Relaxed surfaces of Zr6S (F222)

Miller indices refer to the conventional cell with roughly a = 13.9 Å, b = 14.1 Å, c = 18.5 Å. A slab's termination, or an adsorbate's site, needn't be the most stable one. Unless it was free, the lattice is the bulk crystal's, which may come from another functional.

A (001) slab (12 S and 72 Zr atoms), relaxed in r2SCAN with the first 42 atoms held:
84
Lattice="9.8073 0 0 -0.0394 9.8073 0 0 0 33.2015" pbc="T T F"
Zr 4.911 2.154 12.2
Zr 4.857 7.654 12.2
S 7.592 2.699 12.547
S 2.176 7.109 12.547
Zr 7.057 0.016 12.893
Zr 2.711 9.791 12.893
Zr 0.025 1.685 13.558
Zr 9.743 8.122 13.558
Zr 1.384 4.92 13.966
Zr 8.384 4.888 13.966
Zr 4.884 4.904 14.665
Zr 3.046 2.507 14.76
Zr 6.722 7.301 14.76
Zr 6.655 2.462 14.907
Zr 3.113 7.345 14.907
Zr 4.904 0 15.047
Zr 1.443 0.017 15.851
Zr 8.325 9.79 15.851
Zr 9.784 3.204 16.234
Zr -0.016 6.603 16.234
Zr 2.725 4.895 16.968
Zr 7.043 4.913 16.968
S 7.572 2.226 17.28
S 2.241 2.25 17.28
S 2.196 7.581 17.28
S 7.527 7.557 17.28
Zr 4.884 2.745 17.593
Zr 4.884 7.062 17.593
Zr 6.603 0.01 18.327
Zr 3.165 9.797 18.327
Zr 0.012 1.443 18.71
Zr 9.756 8.365 18.71
Zr -0.02 4.904 19.514
Zr 7.332 3.142 19.654
Zr 2.436 6.665 19.654
Zr 2.494 3.056 19.801
Zr 7.273 6.751 19.801
Zr 4.884 4.904 19.896
Zr 4.914 1.403 20.595
Zr 4.854 8.404 20.595
Zr 1.685 0.032 21.003
Zr 8.083 9.775 21.003
S 7.257 2.545 7.679
S 2.511 7.262 7.679
S 2.538 2.602 7.859
S 7.23 7.205 7.859
Zr 2.826 0.057 7.955
Zr 6.942 9.751 7.955
Zr 0.017 2.056 8.251
Zr 9.751 7.752 8.251
Zr 1.779 4.941 8.745
Zr 7.989 4.866 8.745
Zr 4.859 3.208 9.069
Zr 4.909 6.6 9.069
Zr 4.904 0 10.146
Zr 7.393 1.798 10.227
Zr 2.375 8.009 10.227
Zr 0 0 10.459
Zr 2.312 1.998 10.561
Zr 7.456 7.81 10.561
Zr 9.729 3.543 11.009
Zr 0.039 6.264 11.009
Zr 3.284 4.939 11.368
Zr 6.484 4.869 11.368
Zr 9.782 2.657 21.731
Zr -0.014 7.15 21.731
S 7.131 2.217 22.03
S 2.637 7.59 22.03
Zr 2.08 4.947 22.275
Zr 7.688 4.861 22.275
Zr 4.887 3.302 22.928
Zr 4.881 6.505 22.928
Zr 6.275 0.19 23.515
Zr 3.493 9.617 23.515
Zr 0 0 23.649
Zr 2.043 2.343 23.822
Zr 7.725 7.464 23.822
Zr -0.02 4.904 24.397
Zr 7.778 2.524 24.516
Zr 1.99 7.283 24.516
Zr 3.363 4.799 25.056
Zr 6.404 5.008 25.056
Zr 4.773 1.954 25.543
Zr 4.995 7.854 25.543

A (001) slab (12 S and 72 Zr atoms), relaxed in r2SCAN with the first 42 atoms held:
84
Lattice="9.8073 0 0 -0.0394 9.8073 0 0 0 33.2711" pbc="T T F"
Zr 2.159 0.009 12.268
Zr 7.609 9.798 12.268
S 2.643 2.653 12.58
S 7.119 2.677 12.58
S 2.649 7.13 12.58
S 7.125 7.154 12.58
Zr 0 2.159 12.893
Zr 9.768 7.649 12.893
Zr 1.68 4.914 13.627
Zr 8.088 4.893 13.627
Zr 4.872 3.461 14.01
Zr 4.896 6.346 14.01
Zr 4.904 0 14.814
Zr 7.359 1.762 14.954
Zr 2.409 8.046 14.954
Zr 2.389 1.848 15.101
Zr 7.378 7.96 15.101
Zr 0 0 15.196
Zr 9.777 3.5 15.895
Zr -0.009 6.307 15.895
Zr 3.199 4.871 16.303
Zr 6.569 4.936 16.303
Zr 4.911 2.154 16.968
Zr 4.857 7.654 16.968
S 7.592 2.699 17.314
S 2.176 7.109 17.314
Zr 7.057 0.016 17.661
Zr 2.711 9.791 17.661
Zr 0.025 1.685 18.325
Zr 9.743 8.122 18.325
Zr 1.384 4.92 18.734
Zr 8.384 4.888 18.734
Zr 4.884 4.904 19.433
Zr 3.046 2.507 19.528
Zr 6.722 7.301 19.528
Zr 6.655 2.462 19.675
Zr 3.113 7.345 19.675
Zr 4.904 0 19.815
Zr 1.443 0.017 20.619
Zr 8.325 9.79 20.619
Zr 9.784 3.204 21.001
Zr -0.016 6.603 21.001
S 7.125 2.327 7.66
S 2.643 7.48 7.66
Zr 9.736 2.356 7.846
Zr 0.032 7.451 7.846
Zr 2.266 4.908 8.228
Zr 7.501 4.899 8.228
Zr 4.88 3.124 8.854
Zr 4.888 6.683 8.854
Zr 6.526 0.033 9.114
Zr 3.241 9.775 9.114
Zr 0 0 10.005
Zr -0.02 4.904 10.07
Zr 1.823 2.468 10.154
Zr 7.933 2.488 10.196
Zr 1.835 7.319 10.196
Zr 7.945 7.34 10.154
Zr 3.469 4.895 11.093
Zr 6.299 4.912 11.093
Zr 4.9 1.633 11.392
Zr 4.868 8.175 11.392
Zr 2.687 4.9 21.798
Zr 7.081 4.907 21.798
S 2.255 2.233 22.001
S 7.513 7.574 22.001
S 7.556 2.238 22.061
S 2.212 7.569 22.061
Zr 4.888 2.74 22.349
Zr 4.88 7.067 22.349
Zr 6.548 0.01 23.103
Zr 3.22 9.797 23.103
Zr -0.003 1.397 23.454
Zr 9.771 8.41 23.454
Zr -0.02 4.904 23.827
Zr 2.423 2.958 24.485
Zr 7.363 2.959 24.521
Zr 4.884 4.904 24.496
Zr 2.405 6.848 24.521
Zr 7.345 6.849 24.485
Zr 4.897 1.545 25.266
Zr 4.871 8.262 25.266
Zr 1.893 0.003 25.631
Zr 7.875 9.804 25.631

A (111) slab (12 S and 72 Zr atoms), relaxed in r2SCAN with the first 41 atoms held:
84
Lattice="9.8073 0 0 4.9234 10.6624 0 0 0 31.9818" pbc="T T F"
Zr 7.003 1.915 11.79
S 7.552 6.859 11.857
Zr 12.157 9.216 12.12
Zr 7.32 9.386 12.111
Zr 4.845 3.964 12.841
Zr 8.345 4.592 13.148
Zr 11.151 4.578 13.177
Zr 9.738 7.751 13.222
Zr 4.845 0.371 13.411
Zr 9.752 1.79 13.629
S 2.157 0.41 14.015
S 7.487 0.421 13.994
Zr 4.833 9.443 14.054
Zr 6.529 6.728 14.309
Zr 3.16 6.758 14.252
Zr 3.073 2.627 14.897
Zr 6.683 2.777 14.926
Zr 8.049 9.124 15.502
Zr 11.447 9.115 15.52
Zr 9.759 6.46 15.714
S 11.944 4.831 15.773
Zr 9.703 3.467 16.209
Zr 4.818 4.888 16.416
Zr 8.286 0.664 16.634
Zr 4.856 8.116 16.616
Zr 1.364 0.648 16.665
Zr 4.825 1.37 17.02
Zr 7.339 6.405 17.547
Zr 12.177 6.496 17.691
Zr 2.671 3.29 17.996
Zr 6.978 3.275 18.024
S 7.086 9.014 17.991
S 12.417 9.025 17.969
Zr 9.728 8.509 18.286
Zr 9.728 5.471 19.144
Zr 9.754 1.917 19.201
Zr 6.577 0.362 19.271
Zr 4.825 5.81 19.32
Zr 4.821 9.505 19.319
Zr 2.967 0.472 19.377
Zr 4.832 2.907 20.241
Zr 9.738 8.042 7.893
Zr 4.812 9.438 7.894
Zr 8.303 5.193 8.081
Zr 11.194 5.187 8.128
Zr 9.752 1.805 8.328
Zr 4.801 6.173 8.568
Zr 2.524 0.13 8.942
Zr 7.153 0.143 8.936
S 2.282 2.82 9.114
S 7.397 2.789 9.104
Zr 7.076 7.834 9.319
Zr 12.364 7.849 9.355
Zr 4.831 2.406 9.693
Zr 6.641 4.865 10.516
Zr 9.768 6.432 10.483
Zr 9.809 9.852 10.485
Zr 9.713 3.437 10.612
Zr 3.018 4.949 10.605
Zr 4.863 10.484 10.686
Zr 4.868 7.425 11.53
Zr 2.616 1.927 11.719
S 7.503 2.37 20.543
Zr 7.558 8.083 20.517
Zr 11.879 8.061 20.52
Zr 2.377 4.754 20.89
Zr 7.218 4.897 20.932
Zr 9.707 10.106 21.536
Zr 8.235 0.064 21.789
Zr 9.717 3.161 21.876
Zr 6.297 10.659 21.862
Zr 4.816 7.793 22.014
Zr 9.731 6.553 22.158
S 12.341 6.562 22.79
Zr 4.787 4.775 22.931
S 7.115 6.628 22.853
Zr 2.996 2.199 23.003
Zr 6.605 2.309 22.986
Zr 11.489 8.911 23.549
Zr 8.074 8.881 23.684
Zr 11.238 4.473 24.029
Zr 8.137 4.494 24.081
Zr 9.621 1.593 24.245
S 2.021 0.316 24.522

A (010) slab (12 S and 72 Zr atoms), relaxed in r2SCAN with the first 38 atoms held:
84
Lattice="11.7277 0 0 -3.5593 11.1746 0 0 0 29.3342" pbc="T T F"
Zr 3.599 3.15 11.737
Zr 4.569 8.025 11.737
Zr 4.127 0.029 11.951
Zr 4.042 11.146 11.951
Zr 10.094 1.788 12.437
Zr -1.926 9.387 12.437
S 4.084 5.587 12.615
S 7.7 2.512 12.934
Zr 0.239 4.112 12.934
Zr 7.929 7.063 12.934
S 0.468 8.662 12.934
S 0 0 13.254
Zr 6.283 4.574 13.431
Zr 1.885 6.601 13.431
Zr 5.309 1.646 13.917
Zr 2.859 9.528 13.917
Zr 2.175 1.202 14.131
Zr 5.993 9.973 14.131
Zr 9.324 4.147 14.449
Zr -1.156 7.028 14.449
Zr 3.434 4.168 14.885
Zr 4.735 7.007 14.885
Zr 8.007 1.219 15.237
Zr 0.161 9.956 15.237
Zr 11.182 1.675 15.399
Zr -3.013 9.499 15.399
Zr 0.282 4.656 16.019
Zr 7.887 6.518 16.019
S 1.874 2.564 16.408
Zr 6.196 4.044 16.408
Zr 1.973 7.131 16.408
S 6.294 8.611 16.408
Zr 4.351 1.682 16.798
Zr 3.817 9.493 16.798
Zr 9.966 0.012 17.418
Zr -1.797 11.163 17.418
Zr 9.437 3.175 17.579
Zr -1.269 7.999 17.579
Zr 6.684 1.621 7.752
Zr 1.485 9.553 7.752
Zr 4.56 3.783 8.548
Zr 3.608 7.392 8.548
Zr 7.73 4.171 8.583
Zr 0.438 7.003 8.583
Zr 4.097 0.874 9.173
Zr 4.071 10.3 9.173
S 2.201 2.949 9.441
S 5.968 8.225 9.441
Zr 9.283 1.649 9.492
Zr -1.114 9.526 9.492
Zr -0.335 3.837 9.901
Zr 8.503 7.337 9.901
Zr 2.346 5.577 10.465
Zr 5.822 5.598 10.465
Zr 6.354 2.436 10.66
Zr 1.815 8.739 10.66
Zr 1.208 1.033 10.97
Zr 6.961 10.142 10.97
Zr 8.765 4.548 11.351
Zr -0.597 6.627 11.351
Zr 2.917 4.526 17.936
Zr 5.251 6.648 17.936
Zr 7.14 0.956 18.43
Zr 1.028 10.219 18.43
Zr 0.37 2.484 18.613
Zr 7.799 8.69 18.613
Zr -0.031 5.567 18.897
Zr 8.199 5.607 18.897
S 0 0 19.418
Zr 5.55 3.666 19.386
Zr 2.618 7.509 19.386
Zr 3.449 1.539 19.95
S 8.022 3.083 19.885
S 0.147 8.092 19.885
Zr 4.719 9.635 19.95
S 4.084 5.587 20.169
Zr 9.574 1.059 20.376
Zr -1.405 10.115 20.376
Zr 1.912 4.053 20.732
Zr 6.257 7.121 20.732
Zr 10.411 3.849 20.812
Zr -2.242 7.326 20.812
Zr 0.571 1.45 21.574
Zr 7.597 9.725 21.574

A (113) slab (12 S and 72 Zr atoms), relaxed in r2SCAN with the first 32 atoms held:
84
Lattice="9.8073 0 0 4.9628 17.4943 0 0 0 25.9366" pbc="T T F"
S 2.643 8.017 11.135
S 7.119 7.997 11.148
Zr 4.949 14.97 11.088
Zr 1.68 5.549 11.479
Zr 8.088 5.567 11.467
Zr 4.907 9.386 11.499
Zr 7.378 2.191 11.888
Zr 4.896 4.138 11.932
Zr 9.807 11.664 11.899
Zr 2.409 2.198 12.058
Zr 6.307 12.028 12.495
Zr 3.5 12.055 12.478
S 12.515 14.664 12.487
Zr 9.834 15.31 12.483
Zr 9.768 0.586 12.808
Zr 8.036 9.48 13.017
Zr 4.864 0.792 13.129
Zr 11.645 9.596 13.116
Zr 3.441 6.913 13.546
Zr 9.768 3.647 13.576
S 7.125 4.232 13.571
S 2.649 4.252 13.558
Zr 6.327 6.883 13.565
Zr 7.313 16.578 13.888
Zr 12.282 16.73 13.965
Zr 4.893 14.758 14.114
Zr 9.788 7.333 14.231
Zr 11.492 13.33 14.548
Zr 8.123 13.384 14.513
Zr 4.859 9.556 14.572
S 7.1 10.956 14.873
Zr 4.861 3.997 14.968
Zr 9.788 8.73 7.95
S 12.453 12.338 8.177
S 7.174 12.379 8.29
Zr 9.78 12.425 8.405
Zr 13.226 14.967 8.406
Zr 6.448 14.948 8.457
Zr 9.795 5.719 8.741
Zr 2.422 7.288 8.721
Zr 7.363 7.255 8.734
Zr 9.813 15.473 9.223
Zr 3.112 4.121 9.317
Zr 6.625 4.094 9.337
Zr 9.753 0.066 9.542
S 2.207 1.674 9.457
Zr 4.901 12.277 9.56
Zr 11.823 10.354 9.844
Zr 7.775 10.372 9.871
Zr 4.829 1.588 10.139
Zr 9.848 3.152 10.4
Zr 11.687 13.529 10.416
Zr 4.888 6.572 10.461
Zr 7.896 13.614 10.61
Zr 7.668 16.806 10.72
Zr 9.801 8.138 10.754
Zr 12.007 16.777 10.759
Zr 2.156 2.157 15.276
Zr 7.569 2.164 15.253
Zr 9.771 10.683 15.28
Zr 5.003 12.451 15.527
Zr 9.821 15.782 15.641
Zr 1.792 5.351 15.67
Zr 7.954 5.405 15.696
Zr 9.777 0.036 15.92
Zr 11.872 8.435 16.106
Zr 7.639 8.565 16.098
Zr 4.871 6.649 16.4
S 7.607 17.243 16.39
Zr 12.487 11.138 16.545
S 12.077 17.232 16.476
Zr 4.885 1.34 16.662
Zr 6.71 14.827 16.709
Zr 13.01 14.819 16.709
Zr 9.742 3.311 17.099
Zr 9.894 13.106 17.122
Zr 7.423 11.662 17.293
Zr 6.54 3.85 17.649
Zr 9.792 6.877 17.608
Zr 3.243 3.872 17.707
S 2.671 6.513 17.875
Zr 9.949 10.09 18.054
Zr 1.712 1.208 18.229
Zr 7.976 1.276 18.268

A (110) slab (18 S and 108 Zr atoms), relaxed in r2SCAN with the first 48 atoms held:
126
Lattice="9.8073 0 0 0 18.9358 0 0 0 29.4688" pbc="T T F"
Zr 0.03 15.621 12.122
Zr 4.935 17.506 12.162
Zr 4.949 3.723 12.404
Zr 0.023 10.515 12.418
Zr 2.475 7.094 12.48
Zr 7.313 6.948 12.567
S 2.688 0 12.945
Zr 0.027 5.08 12.872
Zr 4.924 9.155 12.877
S 2.216 14.202 12.924
S 7.165 0 12.969
Zr 6.761 11.988 13.116
Zr 1.771 2.374 13.181
Zr 7.969 2.52 13.226
Zr 3.152 11.842 13.16
S 2.708 4.734 13.418
S 2.235 9.468 13.396
S 7.566 9.468 13.372
Zr 4.896 14.548 13.469
Zr 0 18.623 13.464
Zr 7.418 16.415 13.775
Zr 4.9 1.047 13.923
Zr 9.782 13.191 13.938
Zr 2.448 16.562 13.861
Zr 4.893 6.153 14.219
Zr 9.796 8.039 14.18
Zr 2.159 0.313 15.632
Zr 7.649 0.313 15.613
Zr 0 2.616 15.622
Zr 3.5 3.315 15.606
Zr 6.307 3.315 15.638
Zr 8.123 5.745 15.59
Zr 3.204 8.421 15.612
Zr 6.603 8.421 15.633
Zr 1.443 10.897 15.64
Zr 8.365 10.897 15.605
Zr 4.904 11.701 15.622
Zr 2.75 13.856 15.607
Zr 7.057 13.856 15.638
Zr 0 16.32 15.622
Zr 4.904 16.702 15.622
Zr 1.685 5.745 15.655
Zr 4.914 6.153 17.026
Zr 0.012 8.039 17.065
Zr 4.907 1.047 17.322
Zr 0.025 13.191 17.307
Zr 7.359 16.562 17.384
Zr 2.389 16.415 17.47
Zr 4.835 1.251 7.806
Zr 7.392 16.596 7.761
Zr 0.31 13.191 7.894
Zr 2.33 16.123 7.934
S 7.264 4.801 8.024
S 7.474 9.401 8.044
S 2.422 9.36 8.074
Zr 7.985 2.425 8.19
Zr 1.893 2.639 8.231
Zr 6.759 11.785 8.24
Zr 3.083 11.836 8.272
S 7.717 14.17 8.329
Zr 4.936 14.38 8.331
S 2.673 18.821 8.286
Zr 0.027 18.724 8.351
S 7.024 0.037 8.471
Zr 0.01 4.975 8.674
Zr 4.946 9.237 8.683
Zr 2.515 6.948 8.987
Zr 7.355 7.095 9.019
Zr 0.06 10.282 9
Zr 4.933 3.887 9.07
Zr 4.86 17.491 9.252
Zr 9.735 15.635 9.417
Zr 3.432 1.47 10.637
Zr 0.012 2.174 10.588
Zr 4.944 12.116 10.628
Zr 8.431 12.692 10.621
Zr 6.353 1.492 10.698
Zr 2.187 4.409 10.736
Zr 7.653 4.378 10.708
Zr 2.761 9.763 10.72
Zr 7.132 9.777 10.721
Zr 1.479 12.704 10.679
Zr 3.224 15.227 10.695
Zr 6.631 15.234 10.691
Zr 1.754 17.854 10.715
Zr 8.05 17.854 10.7
Zr 4.91 6.893 10.8
Zr 0.011 7.206 10.754
S 7.092 4.761 17.793
S 7.601 9.446 17.805
S 2.225 9.526 17.808
Zr 4.941 14.535 17.765
Zr 0.009 18.662 17.878
Zr 7.993 2.392 18.126
Zr 1.878 2.548 18.096
Zr 6.686 11.81 18.112
Zr 4.851 9.216 18.291
Zr 2.89 12.168 18.266
S 7.6 14.186 18.314
S 2.651 18.921 18.271
S 7.113 18.93 18.282
Zr 9.793 5.059 18.36
Zr 2.465 7.006 18.659
Zr 4.91 3.69 18.837
Zr 7.335 7.1 18.798
Zr 9.779 10.533 18.829
Zr 4.88 17.495 19.105
Zr 9.769 15.547 19.176
Zr 3.137 15.074 20.213
Zr 3.407 1.394 20.415
Zr 6.297 1.405 20.434
Zr 0.024 2.471 20.419
Zr 4.829 7.005 20.372
Zr 2.628 9.613 20.399
Zr 4.821 11.823 20.416
Zr 1.748 17.661 20.439
Zr 2.233 4.539 20.491
Zr 7.539 4.532 20.452
Zr 0.045 7.101 20.464
Zr 7.032 9.655 20.452
Zr 8.265 12.749 20.492
Zr 6.603 15.284 20.453
Zr 8.052 17.81 20.46
Zr 1.254 12.696 20.618
Zr 4.85 17.743 21.811
Zr 9.493 15.274 21.894
